Relaxed structures from a DFT study of B on Ga's site at the inversion domain boundary of the type IDB* on (10-10) in GaN (P63mc)

They can include metastable forms and reference structures, such as a clean host or a free molecule. Learned potentials proposed many of the starting structures, and made any amorphous part.

A guest at one site (BGa143N144), relaxed in r2SCAN:
288
Lattice="9.551 0 0 0 10.3685 0 0 0 33.1744" pbc="T T T"
N 0.022 3.187 0.904
N 3.162 3.187 0.904
N 6.368 3.199 0.888
Ga 0.016 5.154 0.898
Ga 3.168 5.154 0.899
Ga 6.368 5.15 0.885
N 3.186 8.386 0.892
N 6.368 8.378 0.886
N 9.549 8.386 0.892
Ga 6.368 10.332 0.893
Ga 0.025 10.332 0.963
Ga 3.159 10.332 0.963
N 4.778 0.614 1.799
N 7.957 0.614 1.799
Ga 4.773 2.563 1.801
Ga 7.962 2.563 1.801
N 1.592 5.846 1.815
N 4.773 5.783 1.8
N 7.962 5.783 1.8
Ga 4.776 7.736 1.8
Ga 7.959 7.737 1.8
Ga 1.592 7.815 1.835
Ga 1.592 2.508 1.853
N 1.592 0.52 2.065
N 1.592 3.242 3.633
N 4.755 3.185 3.645
N 7.98 3.185 3.645
Ga 1.592 5.177 3.635
Ga 4.76 5.156 3.643
Ga 7.975 5.156 3.643
N 4.777 8.39 3.632
N 7.958 8.39 3.632
N 1.592 8.66 3.633
B 1.592 10.339 3.627
Ga 4.723 10.337 3.621
Ga 8.012 10.337 3.621
N 0.224 0.52 4.409
N 2.96 0.52 4.409
N 6.368 0.6 4.523
Ga 0.046 2.504 4.511
Ga 3.138 2.504 4.511
Ga 6.368 2.553 4.535
N 0.014 5.849 4.536
N 3.17 5.849 4.536
N 6.368 5.786 4.541
Ga 6.368 7.741 4.538
Ga 0.03 7.817 4.522
Ga 3.154 7.817 4.522
N 0.006 3.2 6.345
N 3.178 3.2 6.345
Ga 0.048 10.334 6.324
Ga 3.136 10.334 6.325
N 6.368 3.209 6.371
Ga 0.004 5.157 6.369
Ga 3.18 5.157 6.369
Ga 6.368 5.152 6.388
N 0.007 8.396 6.379
N 3.177 8.396 6.379
N 6.368 8.389 6.378
Ga 6.368 10.334 6.368
N 4.748 0.597 7.208
N 7.987 0.597 7.208
Ga 4.768 2.578 7.238
Ga 7.967 2.578 7.238
N 1.592 0.606 7.262
Ga 1.592 2.584 7.255
N 1.592 5.77 7.268
N 4.77 5.776 7.262
N 7.965 5.776 7.262
Ga 1.592 7.753 7.265
Ga 4.77 7.761 7.256
Ga 7.965 7.761 7.256
Ga 4.765 0.649 9.175
Ga 7.97 0.649 9.175
Ga 1.592 0.655 9.204
N 1.592 2.638 9.201
N 4.773 2.629 9.187
N 7.962 2.629 9.186
Ga 1.592 5.833 9.215
Ga 4.774 5.838 9.209
Ga 7.961 5.838 9.209
N 1.592 7.814 9.209
N 4.774 7.819 9.203
N 7.961 7.819 9.203
N -0.001 0.023 10.089
N 3.185 0.023 10.089
N 6.368 0.027 10.065
Ga 3.186 3.26 10.082
Ga 6.368 3.256 10.07
Ga 9.549 3.26 10.082
N 3.186 5.205 10.101
N 6.368 5.203 10.094
N 9.549 5.205 10.101
Ga 0 8.446 10.086
Ga 3.184 8.446 10.086
Ga 6.368 8.448 10.079
Ga 3.186 0.674 11.934
Ga 6.368 0.674 11.92
Ga 9.549 0.674 11.934
N -0.001 2.624 11.93
N 3.185 2.624 11.93
N 6.368 2.624 11.922
Ga 0 5.858 11.942
Ga 3.184 5.858 11.942
Ga 6.368 5.858 11.937
N 0 7.809 11.935
N 3.184 7.809 11.935
N 6.368 7.81 11.929
N 1.592 0.032 12.849
N 4.779 0.032 12.845
N 7.956 0.032 12.845
Ga 1.592 3.26 12.849
Ga 4.778 3.26 12.848
Ga 7.958 3.26 12.848
N 1.592 5.216 12.855
N 4.777 5.216 12.854
N 7.958 5.216 12.854
Ga 1.592 8.445 12.852
Ga 4.777 8.445 12.85
Ga 7.958 8.445 12.85
Ga 1.592 0.671 14.692
Ga 4.777 0.671 14.689
Ga 7.958 0.671 14.689
N 1.592 2.625 14.692
N 4.777 2.625 14.69
N 7.959 2.625 14.69
Ga 1.592 5.855 14.696
Ga 4.776 5.855 14.695
Ga 7.959 5.855 14.695
N 1.592 7.809 14.694
N 4.776 7.809 14.693
N 7.959 7.809 14.693
N -0.001 0.033 15.612
N 3.185 0.033 15.612
N 6.368 0.033 15.614
Ga 0 3.262 15.612
Ga 3.184 3.262 15.612
Ga 6.368 3.262 15.613
N 0 5.217 15.616
N 3.184 5.217 15.616
N 6.368 5.217 15.617
Ga 0 8.447 15.614
Ga 3.184 8.447 15.614
Ga 6.368 8.447 15.615
Ga 0 0.671 17.454
Ga 3.184 0.671 17.454
Ga 6.368 0.671 17.455
N 0 2.625 17.454
N 3.184 2.626 17.454
N 6.368 2.625 17.454
Ga 0 5.855 17.457
Ga 3.184 5.855 17.457
Ga 6.368 5.855 17.457
N 0 7.81 17.455
N 3.184 7.81 17.455
N 6.368 7.81 17.455
N 1.592 0.034 18.377
N 4.776 0.034 18.378
N 7.959 0.034 18.377
Ga 1.592 3.264 18.375
Ga 4.776 3.264 18.375
Ga 7.959 3.264 18.375
N 1.592 5.218 18.378
N 4.776 5.218 18.378
N 7.959 5.218 18.378
Ga 1.592 8.449 18.376
Ga 4.776 8.449 18.376
Ga 7.959 8.449 18.376
Ga 1.592 0.671 20.22
Ga 4.776 0.671 20.221
Ga 7.959 0.671 20.221
N 1.592 2.626 20.217
N 4.776 2.626 20.217
N 7.959 2.626 20.217
Ga 1.592 5.855 20.221
Ga 4.776 5.855 20.221
Ga 7.959 5.855 20.221
N 1.592 7.811 20.218
N 4.776 7.811 20.218
N 7.959 7.811 20.218
N 0 0.036 21.142
N 3.184 0.036 21.142
N 6.368 0.036 21.142
Ga 0 3.269 21.132
Ga 3.184 3.269 21.132
Ga 6.368 3.269 21.132
N 0 5.22 21.141
N 3.184 5.22 21.141
N 6.368 5.22 21.141
Ga 0 8.453 21.132
Ga 3.184 8.453 21.132
Ga 6.368 8.453 21.133
Ga 0 0.673 22.992
Ga 3.184 0.673 22.992
Ga 6.368 0.673 22.992
N 0 2.618 22.976
N 3.184 2.618 22.976
N 6.368 2.618 22.975
Ga 0 5.857 22.991
Ga 3.184 5.857 22.991
Ga 6.368 5.857 22.991
N 0 7.803 22.976
N 3.184 7.803 22.976
N 6.368 7.803 22.977
N 1.592 0.046 23.878
N 4.776 0.047 23.88
N 7.959 0.047 23.88
Ga 1.592 3.248 23.866
Ga 4.776 3.248 23.867
Ga 7.959 3.248 23.867
N 1.592 5.23 23.875
N 4.776 5.229 23.876
N 7.959 5.229 23.876
Ga 1.592 8.433 23.867
Ga 4.776 8.433 23.868
Ga 7.959 8.433 23.868
N 1.592 3.181 25.814
N 4.777 3.181 25.816
N 7.959 3.181 25.816
Ga 1.592 5.163 25.823
Ga 4.776 5.163 25.824
Ga 7.959 5.163 25.824
N 1.592 8.366 25.815
N 4.776 8.366 25.816
N 7.959 8.366 25.816
Ga 1.592 10.347 25.827
Ga 4.777 10.347 25.83
Ga 7.958 10.347 25.83
N 0.001 0.608 26.72
N 3.184 0.608 26.72
N 6.368 0.608 26.727
Ga 0 2.554 26.699
Ga 3.184 2.554 26.699
Ga 6.368 2.554 26.703
N 0 5.793 26.713
N 3.184 5.793 26.713
N 6.368 5.793 26.716
Ga 0 7.739 26.699
Ga 3.184 7.739 26.699
Ga 6.368 7.739 26.703
N 0 3.191 28.549
N 3.184 3.191 28.549
N 0.001 8.376 28.548
N 3.183 8.376 28.548
N 6.368 3.19 28.554
Ga 0 5.142 28.556
Ga 3.184 5.142 28.556
Ga 6.368 5.142 28.559
N 6.368 8.377 28.553
Ga 0.001 10.326 28.564
Ga 3.183 10.326 28.564
Ga 6.368 10.328 28.575
N 1.592 0.6 29.484
N 4.769 0.6 29.489
N 7.966 0.6 29.489
Ga 1.592 2.555 29.469
Ga 4.773 2.555 29.472
Ga 7.962 2.555 29.472
N 1.592 5.786 29.468
N 4.774 5.785 29.471
N 7.961 5.785 29.471
Ga 1.592 7.741 29.468
Ga 4.774 7.742 29.47
Ga 7.961 7.742 29.47
N 1.592 3.194 31.308
N 4.77 3.191 31.315
N 7.965 3.191 31.315
Ga 1.592 5.147 31.308
Ga 4.773 5.146 31.311
Ga 7.963 5.146 31.311
N 1.592 8.377 31.309
N 4.771 8.379 31.311
N 7.964 8.379 31.311
Ga 1.592 10.33 31.328
Ga 4.763 10.333 31.336
Ga 7.973 10.333 31.336
N 6.368 0.602 32.231
Ga 0.008 2.555 32.238
Ga 3.176 2.555 32.238
Ga 6.368 2.555 32.226
N 0.003 5.785 32.231
N 3.181 5.785 32.231
N 6.368 5.787 32.222
Ga 0.004 7.741 32.233
Ga 3.181 7.741 32.233
Ga 6.368 7.741 32.222
N 0.02 0.6 32.28
N 3.164 0.6 32.28

A guest at one site (BGa143N144), relaxed in r2SCAN:
288
Lattice="9.551 0 0 0 10.3685 0 0 0 33.1744" pbc="T T T"
Ga 0.03 0.039 0.897
Ga 3.153 0.039 0.897
N 6.367 3.188 0.9
Ga 0.044 5.096 0.906
Ga 3.138 5.096 0.907
Ga 6.367 5.145 0.882
N 0.013 8.435 0.888
N 3.17 8.435 0.888
N 6.367 8.373 0.884
Ga 6.367 10.331 0.882
N 0.223 3.108 1.013
N 2.96 3.109 1.013
N 4.776 0.608 1.794
N 7.958 0.608 1.794
N 1.591 0.879 1.792
B 1.592 2.554 1.798
Ga 4.723 2.553 1.804
Ga 8.011 2.553 1.804
N 1.591 5.829 1.791
N 4.755 5.771 1.78
N 7.979 5.771 1.78
Ga 4.76 7.74 1.784
Ga 7.974 7.74 1.784
Ga 1.591 7.762 1.79
N 1.591 3.108 3.357
Ga 1.591 0.035 3.591
N 4.778 3.202 3.624
N 7.956 3.201 3.624
Ga 1.591 5.098 3.573
Ga 4.773 5.152 3.626
Ga 7.961 5.152 3.626
N 1.591 8.433 3.609
N 4.772 8.37 3.625
N 7.961 8.37 3.625
Ga 4.775 10.325 3.627
Ga 7.959 10.325 3.627
N 3.185 0.604 4.533
N 6.367 0.595 4.539
N 9.549 0.604 4.533
Ga 0.025 2.547 4.453
Ga 3.158 2.547 4.453
Ga 6.367 2.547 4.525
N 0.022 5.773 4.522
N 3.161 5.773 4.522
N 6.367 5.785 4.539
Ga 0.016 7.736 4.519
Ga 3.167 7.736 4.519
Ga 6.367 7.732 4.533
N 0.019 3.196 6.313
N 3.164 3.196 6.313
N 6.367 3.198 6.363
Ga 0.007 5.143 6.372
Ga 3.176 5.143 6.372
Ga 6.367 5.142 6.385
N 0.002 8.381 6.364
N 3.181 8.381 6.364
N 6.367 8.383 6.373
Ga 0.003 10.328 6.375
Ga 3.18 10.328 6.375
Ga 6.367 10.329 6.386
Ga 1.592 2.565 7.236
Ga 4.761 2.569 7.227
Ga 7.973 2.569 7.227
N 1.591 0.586 7.262
N 4.771 0.589 7.259
N 7.963 0.589 7.259
N 1.592 5.771 7.267
N 4.769 5.768 7.26
N 7.965 5.768 7.26
Ga 1.592 7.754 7.257
Ga 4.772 7.752 7.253
Ga 7.962 7.752 7.253
Ga 1.592 0.659 9.208
Ga 4.774 0.663 9.205
Ga 7.961 0.663 9.205
N 1.592 2.642 9.187
N 4.77 2.645 9.182
N 7.965 2.645 9.182
Ga 1.592 5.841 9.213
Ga 4.773 5.84 9.209
Ga 7.961 5.84 9.209
N 1.592 7.823 9.204
N 4.774 7.822 9.2
N 7.96 7.822 9.2
N -0.001 0.03 10.098
N 3.184 0.03 10.098
N 6.367 0.031 10.094
Ga 0.001 3.267 10.078
Ga 3.182 3.267 10.078
Ga 6.367 3.267 10.068
N 0 5.212 10.102
N 3.183 5.212 10.102
N 6.367 5.212 10.096
Ga -0.001 8.452 10.085
Ga 3.184 8.452 10.085
Ga 6.367 8.452 10.081
Ga 0 0.679 11.942
Ga 3.184 0.679 11.942
Ga 6.367 0.68 11.938
N 0 2.63 11.929
N 3.183 2.63 11.929
N 6.367 2.631 11.922
Ga 0 5.864 11.944
Ga 3.184 5.864 11.944
Ga 6.367 5.863 11.94
N 0 7.815 11.935
N 3.184 7.815 11.935
N 6.367 7.815 11.932
Ga 4.777 3.266 12.848
Ga 7.958 3.266 12.848
N 1.592 0.037 12.856
N 4.776 0.037 12.855
N 7.958 0.037 12.855
Ga 1.592 3.266 12.851
N 1.592 5.221 12.858
N 4.776 5.221 12.856
N 7.958 5.221 12.856
Ga 1.592 8.45 12.854
Ga 4.776 8.45 12.853
Ga 7.959 8.45 12.853
Ga 1.592 0.675 14.698
Ga 4.776 0.676 14.697
Ga 7.959 0.676 14.697
N 1.592 2.629 14.694
N 4.776 2.63 14.692
N 7.959 2.63 14.692
Ga 1.592 5.86 14.699
Ga 4.776 5.859 14.698
Ga 7.959 5.859 14.698
N 1.592 7.814 14.697
N 4.776 7.814 14.696
N 7.959 7.814 14.696
N 0 0.037 15.618
N 3.184 0.037 15.618
N 6.367 0.037 15.618
Ga 0 3.267 15.616
Ga 3.184 3.267 15.616
Ga 6.367 3.267 15.616
N 0 5.221 15.619
N 3.184 5.221 15.619
N 6.367 5.221 15.619
Ga 0 8.451 15.617
Ga 3.184 8.451 15.617
Ga 6.367 8.451 15.617
Ga 0 0.674 17.459
Ga 3.184 0.674 17.459
Ga 6.367 0.674 17.459
N 0 2.629 17.457
N 3.184 2.629 17.457
N 6.367 2.629 17.457
Ga 0 5.858 17.46
Ga 3.184 5.858 17.46
Ga 6.367 5.858 17.46
N 0 7.813 17.458
N 3.184 7.813 17.458
N 6.367 7.813 17.458
N 1.592 0.037 18.381
N 4.776 0.037 18.381
N 7.959 0.037 18.381
Ga 1.592 3.267 18.379
Ga 4.776 3.267 18.379
Ga 7.959 3.267 18.379
N 1.592 5.221 18.382
N 4.776 5.221 18.382
N 7.959 5.221 18.382
Ga 1.592 8.451 18.379
Ga 4.776 8.451 18.379
Ga 7.959 8.451 18.379
Ga 1.592 0.672 20.224
Ga 4.776 0.672 20.224
Ga 7.959 0.672 20.224
N 1.592 2.628 20.222
N 4.776 2.628 20.221
N 7.959 2.628 20.221
Ga 1.592 5.856 20.225
Ga 4.776 5.857 20.225
Ga 7.959 5.856 20.225
N 1.592 7.812 20.221
N 4.776 7.812 20.22
N 7.959 7.812 20.22
N 0 0.037 21.144
N 3.184 0.037 21.144
N 6.367 0.037 21.144
Ga 0 3.27 21.137
Ga 3.184 3.27 21.137
Ga 6.367 3.27 21.137
N 0 5.221 21.145
N 3.184 5.221 21.145
N 6.367 5.221 21.145
Ga 0 8.454 21.135
Ga 3.184 8.454 21.135
Ga 6.367 8.454 21.135
Ga -0.001 0.673 22.994
Ga 3.184 0.673 22.994
Ga 6.367 0.673 22.994
N 3.185 2.619 22.982
N 6.367 2.619 22.981
N 9.55 2.619 22.982
Ga -0.001 5.857 22.996
Ga 3.184 5.857 22.996
Ga 6.367 5.856 22.996
N -0.001 7.803 22.979
N 3.184 7.803 22.979
N 6.367 7.802 22.978
N 1.592 0.046 23.877
N 4.776 0.046 23.878
N 7.959 0.046 23.878
Ga 1.592 3.247 23.872
Ga 4.777 3.247 23.875
Ga 7.958 3.247 23.875
N 1.592 5.229 23.88
N 4.776 5.229 23.882
N 7.959 5.229 23.882
Ga 1.592 8.432 23.868
Ga 4.776 8.432 23.869
Ga 7.959 8.432 23.869
N 1.592 3.182 25.822
N 4.779 3.182 25.826
N 7.955 3.182 25.826
Ga 1.592 5.163 25.828
Ga 4.777 5.164 25.831
Ga 7.958 5.164 25.831
N 1.592 8.366 25.816
N 4.777 8.366 25.817
N 7.957 8.366 25.817
Ga 1.592 10.349 25.825
Ga 4.777 10.349 25.827
Ga 7.957 10.349 25.827
N -0.001 0.609 26.715
N 3.184 0.609 26.715
N 6.367 0.61 26.721
Ga 3.185 2.555 26.707
Ga 6.367 2.556 26.722
Ga 9.549 2.555 26.707
N 0 5.793 26.718
N 3.183 5.793 26.718
N 6.367 5.792 26.725
Ga -0.001 7.739 26.7
Ga 3.184 7.739 26.7
Ga 6.367 7.739 26.705
N 3.184 8.376 28.548
N 9.55 8.376 28.548
N 3.185 3.191 28.558
N 6.367 3.189 28.584
N 9.549 3.191 28.558
Ga 0 5.141 28.56
Ga 3.183 5.141 28.56
Ga 6.367 5.14 28.571
N 6.367 8.376 28.554
Ga 3.185 10.327 28.557
Ga 6.367 10.329 28.564
Ga 9.549 10.327 28.557
N 1.591 0.599 29.466
N 4.773 0.602 29.475
N 7.961 0.602 29.475
Ga 1.591 2.554 29.473
Ga 4.764 2.556 29.499
Ga 7.97 2.556 29.499
N 1.591 5.786 29.47
N 4.772 5.782 29.479
N 7.962 5.782 29.479
Ga 1.591 7.74 29.464
Ga 4.773 7.738 29.47
Ga 7.961 7.738 29.47
N 1.591 3.202 31.306
Ga 4.768 5.145 31.323
Ga 7.966 5.145 31.323
Ga 1.591 5.152 31.31
N 1.591 8.371 31.305
N 4.77 8.375 31.311
N 7.964 8.375 31.311
Ga 1.591 10.325 31.303
Ga 4.77 10.33 31.314
Ga 7.964 10.33 31.314
N 4.748 3.189 31.36
N 7.986 3.189 31.36
N 0.007 0.607 32.219
N 3.176 0.607 32.219
N 6.367 0.598 32.221
Ga 6.367 2.55 32.239
N 0.005 5.776 32.248
N 3.178 5.776 32.248
N 6.367 5.785 32.221
Ga 0.004 7.743 32.239
Ga 3.179 7.743 32.239
Ga 6.367 7.738 32.22
Ga 0.05 2.553 32.282
Ga 3.133 2.553 32.282

A guest at one site (BGa143N144), relaxed in r2SCAN:
288
Lattice="9.551 0 0 0 10.3685 0 0 0 33.1744" pbc="T T T"
N 0 3.239 0.876
N 3.164 3.182 0.888
N 6.387 3.182 0.888
Ga 0 5.173 0.876
Ga 3.168 5.151 0.883
Ga 6.383 5.151 0.883
N 3.185 8.387 0.873
N 6.366 8.387 0.873
N 0 8.658 0.874
B 0 10.334 0.868
Ga 3.131 10.333 0.862
Ga 6.42 10.333 0.862
N 1.369 0.519 1.653
N 8.183 0.519 1.653
N 4.776 0.598 1.767
Ga 1.547 2.505 1.76
Ga 8.004 2.505 1.76
Ga 4.776 2.554 1.785
N 1.579 5.845 1.779
N 4.776 5.783 1.783
N 7.973 5.845 1.779
Ga 4.776 7.741 1.784
Ga 1.562 7.817 1.769
Ga 7.989 7.817 1.769
N 1.586 3.187 3.593
N 4.776 3.196 3.62
N 7.965 3.187 3.593
Ga 4.776 5.149 3.623
Ga 1.588 5.155 3.604
Ga 7.964 5.155 3.604
N 1.585 8.386 3.623
N 4.776 8.377 3.621
N 7.966 8.386 3.623
Ga 1.542 10.333 3.561
Ga 4.776 10.33 3.603
Ga 8.009 10.333 3.561
N 0 0.611 4.536
N 3.157 0.599 4.481
N 6.394 0.599 4.481
Ga 0 2.558 4.526
Ga 3.176 2.551 4.512
Ga 6.375 2.551 4.512
N 0 5.78 4.537
N 3.178 5.784 4.531
N 6.373 5.785 4.531
Ga 0 7.731 4.533
Ga 3.179 7.737 4.522
Ga 6.373 7.737 4.522
Ga 3.174 10.334 6.349
Ga 6.378 10.334 6.349
N 0 3.204 6.367
N 3.18 3.2 6.357
N 6.371 3.2 6.357
Ga 0 5.148 6.385
Ga 3.182 5.147 6.379
Ga 6.37 5.147 6.379
N 0 8.386 6.372
N 3.182 8.389 6.364
N 6.369 8.389 6.364
Ga 0 10.332 6.376
N 4.776 0.592 7.229
Ga 4.776 2.573 7.241
N 1.594 0.591 7.256
N 7.958 0.591 7.256
Ga 1.592 2.572 7.253
Ga 7.959 2.572 7.253
N 1.593 5.775 7.266
N 4.776 5.776 7.26
N 7.958 5.775 7.266
Ga 1.593 7.758 7.258
Ga 4.776 7.761 7.251
Ga 7.958 7.758 7.258
Ga 1.593 0.653 9.205
Ga 4.776 0.651 9.189
Ga 7.958 0.653 9.205
N 1.592 2.636 9.2
N 4.776 2.633 9.19
N 7.96 2.636 9.2
Ga 1.593 5.839 9.213
Ga 4.776 5.84 9.208
Ga 7.959 5.839 9.213
N 1.593 7.821 9.205
N 4.776 7.821 9.2
N 7.959 7.821 9.205
N 0 0.026 10.096
N 3.187 0.026 10.093
N 6.364 0.026 10.093
Ga 0 3.263 10.085
Ga 3.186 3.262 10.081
Ga 6.366 3.262 10.081
N 0 5.209 10.102
N 3.186 5.208 10.1
N 6.366 5.208 10.1
Ga 0 8.449 10.087
Ga 3.185 8.449 10.086
Ga 6.367 8.449 10.086
Ga 0 0.676 11.941
Ga 3.186 0.676 11.938
Ga 6.366 0.676 11.938
N 0.001 2.627 11.934
N 3.185 2.627 11.932
N 6.367 2.627 11.932
Ga 0 5.86 11.945
Ga 3.185 5.86 11.943
Ga 6.367 5.86 11.943
N 0.001 7.811 11.937
N 3.185 7.811 11.935
N 6.367 7.811 11.935
N 1.594 0.034 12.855
N 4.776 0.034 12.856
N 7.959 0.034 12.855
Ga 1.593 3.262 12.853
Ga 4.776 3.262 12.854
Ga 7.959 3.262 12.853
N 1.593 5.218 12.858
N 4.776 5.218 12.859
N 7.959 5.218 12.858
Ga 1.593 8.447 12.855
Ga 4.776 8.447 12.855
Ga 7.959 8.447 12.855
Ga 1.593 0.673 14.698
Ga 4.776 0.673 14.698
Ga 7.959 0.672 14.698
N 1.593 2.626 14.696
N 4.776 2.626 14.696
N 7.959 2.626 14.696
Ga 1.593 5.857 14.7
Ga 4.776 5.857 14.7
Ga 7.96 5.857 14.7
N 1.593 7.811 14.698
N 4.776 7.811 14.698
N 7.96 7.811 14.698
N 0.001 0.035 15.619
N 3.184 0.034 15.62
N 6.368 0.034 15.62
Ga 0.001 3.264 15.618
Ga 3.184 3.264 15.618
Ga 6.368 3.264 15.618
N 0.001 5.218 15.62
N 3.184 5.218 15.621
N 6.368 5.218 15.621
Ga 0.001 8.449 15.619
Ga 3.184 8.449 15.619
Ga 6.368 8.449 15.619
Ga 0.001 0.672 17.461
Ga 3.184 0.672 17.461
Ga 6.368 0.672 17.461
N 0.001 2.627 17.459
N 3.184 2.627 17.459
N 6.368 2.627 17.459
Ga 0.001 5.857 17.461
Ga 3.184 5.857 17.462
Ga 6.368 5.857 17.462
N 0.001 7.811 17.46
N 3.184 7.811 17.46
N 6.368 7.811 17.46
N 1.593 0.035 18.384
N 4.776 0.035 18.384
N 7.96 0.035 18.384
Ga 1.592 3.265 18.38
Ga 4.776 3.265 18.38
Ga 7.96 3.265 18.38
N 1.592 5.219 18.383
N 4.776 5.219 18.383
N 7.96 5.219 18.383
Ga 1.593 8.45 18.381
Ga 4.776 8.45 18.381
Ga 7.96 8.45 18.381
Ga 1.593 0.671 20.227
Ga 4.776 0.672 20.227
Ga 7.959 0.671 20.227
N 1.593 2.627 20.222
N 4.776 2.627 20.222
N 7.959 2.627 20.222
Ga 1.593 5.856 20.226
Ga 4.776 5.856 20.226
Ga 7.959 5.856 20.226
N 1.593 7.811 20.223
N 4.776 7.811 20.223
N 7.959 7.811 20.223
N 0.001 0.036 21.148
N 3.185 0.036 21.15
N 6.367 0.036 21.15
Ga 0.001 3.269 21.136
Ga 3.185 3.269 21.137
Ga 6.368 3.269 21.137
N 0.001 5.22 21.145
N 3.184 5.221 21.146
N 6.368 5.221 21.146
Ga 0.001 8.454 21.137
Ga 3.185 8.454 21.138
Ga 6.367 8.454 21.138
Ga 0 0.673 22.998
Ga 3.185 0.673 23.001
Ga 6.367 0.673 23.001
N 0 2.619 22.979
N 3.185 2.619 22.981
N 6.367 2.619 22.981
Ga 0 5.857 22.995
Ga 3.185 5.858 22.996
Ga 6.367 5.858 22.996
N 0 7.804 22.981
N 3.185 7.804 22.982
N 6.367 7.804 22.982
N 1.592 0.047 23.885
N 4.776 0.049 23.893
N 7.96 0.047 23.885
Ga 1.592 3.248 23.87
Ga 4.776 3.247 23.873
Ga 7.96 3.248 23.87
N 1.592 5.229 23.878
N 4.776 5.229 23.882
N 7.96 5.229 23.879
Ga 1.592 8.433 23.871
Ga 4.776 8.436 23.876
Ga 7.96 8.433 23.871
N 1.592 3.18 25.818
N 4.776 3.178 25.823
N 7.96 3.18 25.818
Ga 1.592 5.162 25.826
Ga 4.776 5.162 25.83
Ga 7.959 5.162 25.826
N 1.592 8.365 25.819
N 4.776 8.366 25.824
N 7.96 8.365 25.819
Ga 1.591 10.346 25.835
Ga 4.776 10.346 25.846
Ga 7.961 10.346 25.835
N 0 0.606 26.731
N 3.178 0.606 26.736
N 6.374 0.606 26.736
Ga 0 2.552 26.703
Ga 3.181 2.552 26.706
Ga 6.37 2.552 26.706
N 0 5.792 26.715
N 3.183 5.792 26.718
N 6.369 5.792 26.718
Ga 0 7.737 26.703
Ga 3.182 7.738 26.705
Ga 6.369 7.738 26.705
N 0 3.191 28.549
N 3.178 3.188 28.556
N 6.373 3.188 28.557
Ga 0 5.141 28.556
Ga 3.181 5.14 28.56
Ga 6.371 5.14 28.56
N 0 8.374 28.551
N 3.179 8.376 28.554
N 6.372 8.376 28.554
Ga 0 10.324 28.577
Ga 3.171 10.327 28.585
Ga 6.381 10.327 28.585
N 1.572 0.598 29.523
N 4.776 0.6 29.474
N 7.979 0.598 29.523
Ga 1.584 2.554 29.479
Ga 4.776 2.553 29.467
Ga 7.967 2.554 29.479
N 1.589 5.783 29.473
N 4.776 5.785 29.464
N 7.962 5.783 29.473
Ga 1.588 7.739 29.473
Ga 4.776 7.74 29.463
Ga 7.963 7.739 29.473
N 1.57 3.184 31.321
N 4.776 3.196 31.305
N 7.982 3.184 31.321
Ga 4.776 5.147 31.303
Ga 1.576 5.151 31.316
Ga 7.975 5.151 31.316
N 1.594 8.383 31.308
N 4.776 8.375 31.302
N 7.957 8.383 31.308
Ga 4.776 10.329 31.311
Ga 1.567 10.329 31.381
Ga 7.984 10.329 31.381
N 3.186 0.612 32.217
N 6.365 0.612 32.217
Ga 3.181 2.561 32.218
Ga 6.37 2.561 32.218
N 0 5.843 32.232
N 3.181 5.78 32.217
N 6.37 5.78 32.217
Ga 3.184 7.735 32.216
Ga 6.367 7.735 32.216
Ga 0 2.506 32.271
Ga 0 7.813 32.252
N 0 0.518 32.483
